Relaxed point defects in Sc2NiAl8 (P4/mmm)

Each is one defect in a periodic cell, named by the atoms that it adds and removes. Nearby atoms may have rearranged, and its site needn't be the most stable one. Unless it was free, the lattice is the bulk crystal's, which may come from another functional.

One interstitial S atom (Al64Ni8SSc16), relaxed in r2SCAN with the lattice free:
89
Lattice="-8.2345 -8.2845 0.0226 0 -8.255 -10.7093 16.469 -16.5099 -21.4187" pbc="T T T"
Al 12.505 -26.782 -30.809
Al 14.405 -24.792 -30.793
Sc 8.338 -28.946 -28.835
Al 10.285 -26.764 -28.787
Sc 12.358 -24.753 -28.782
Al 14.431 -22.707 -28.833
Al 6.2 -28.939 -26.776
Al 8.222 -26.86 -26.766
Al 10.285 -24.765 -26.76
Al 12.36 -22.714 -26.77
Sc 12.37 -20.65 -24.768
Al 6.182 -26.859 -24.697
Sc 8.233 -24.789 -24.737
Al 10.285 -22.728 -24.737
Al 8.24 -22.714 -22.751
Al 10.285 -20.723 -22.836
Al 12.339 -18.563 -22.76
Al 2.051 -24.776 -22.72
Al 6.181 -24.784 -22.714
Al 4.11 -22.717 -22.732
Ni 8.177 -20.597 -21.489
Ni 12.393 -20.597 -21.489
Ni 4.118 -24.777 -21.409
Al 10.285 -19.813 -20.432
Al 8.096 -22.775 -20.15
Al 4.121 -22.73 -20.087
Al 6.172 -20.653 -20.099
Al 8.066 -18.527 -20.099
Al 10.285 -16.563 -20.097
Al 6.165 -16.537 -20.083
Sc -0.022 -20.684 -18.075
Sc 4.124 -20.684 -18.075
Al 2.051 -18.64 -18.12
Al 6.18 -18.619 -18.096
Sc 8.213 -16.498 -18.073
Al 6.139 -14.452 -18.123
Al 10.285 -14.45 -18.131
Sc 4.117 -16.586 -18.046
Al -2.099 -20.684 -16.067
Al 8.211 -14.459 -16.061
Al 10.285 -12.393 -16.076
Al -0.025 -18.633 -16.038
Al 4.126 -18.633 -16.038
Al 2.051 -16.717 -15.968
Al 6.177 -16.537 -16.042
Al 4.173 -14.463 -16.022
Sc 8.2 -12.395 -14.059
Al -2.081 -18.605 -13.987
Al 2.051 -18.633 -13.959
Sc -0.022 -16.547 -14.009
Sc 4.123 -16.547 -14.009
Al 2.051 -14.472 -14.011
Al 6.173 -14.466 -13.979
Sc 4.11 -12.385 -14.023
Al 8.231 -10.308 -12.051
Al -6.184 -16.519 -11.991
Al -2.079 -16.529 -12.004
Al -0.008 -14.462 -12.022
Al 2.051 -12.4 -12.023
Al 6.148 -12.374 -12.048
Al 0.006 -10.322 -12.022
Al 4.096 -10.322 -12.022
Ni -0.017 -16.522 -10.7
Ni -0.006 -12.403 -10.705
Ni 4.107 -12.403 -10.705
Ni -0.002 -8.264 -10.696
Ni 4.103 -8.264 -10.696
Al -3.995 -14.52 -9.441
Al -0.02 -14.475 -9.378
Al -2.071 -12.398 -9.389
Al 2.051 -12.417 -9.377
Al -0.014 -10.353 -9.377
Al 4.115 -10.353 -9.377
Al 2.051 -8.287 -9.347
S -6.184 -13.65 -8.866
Sc -4.236 -12.436 -7.416
Al -2.079 -10.364 -7.386
Sc -0.016 -8.331 -7.336
Al 2.051 -6.406 -6.884
Al -4.121 -10.35 -5.347
Al -2.075 -8.282 -5.333
Al -0.071 -6.208 -5.313
Al 2.051 -4.116 -5.301
Al -6.184 -10.342 -3.259
Sc -4.132 -8.279 -3.318
Al -2.071 -6.211 -3.27
Sc -0.009 -4.13 -3.313
Al -4.139 -6.204 -1.332
Al -2.047 -4.119 -1.338
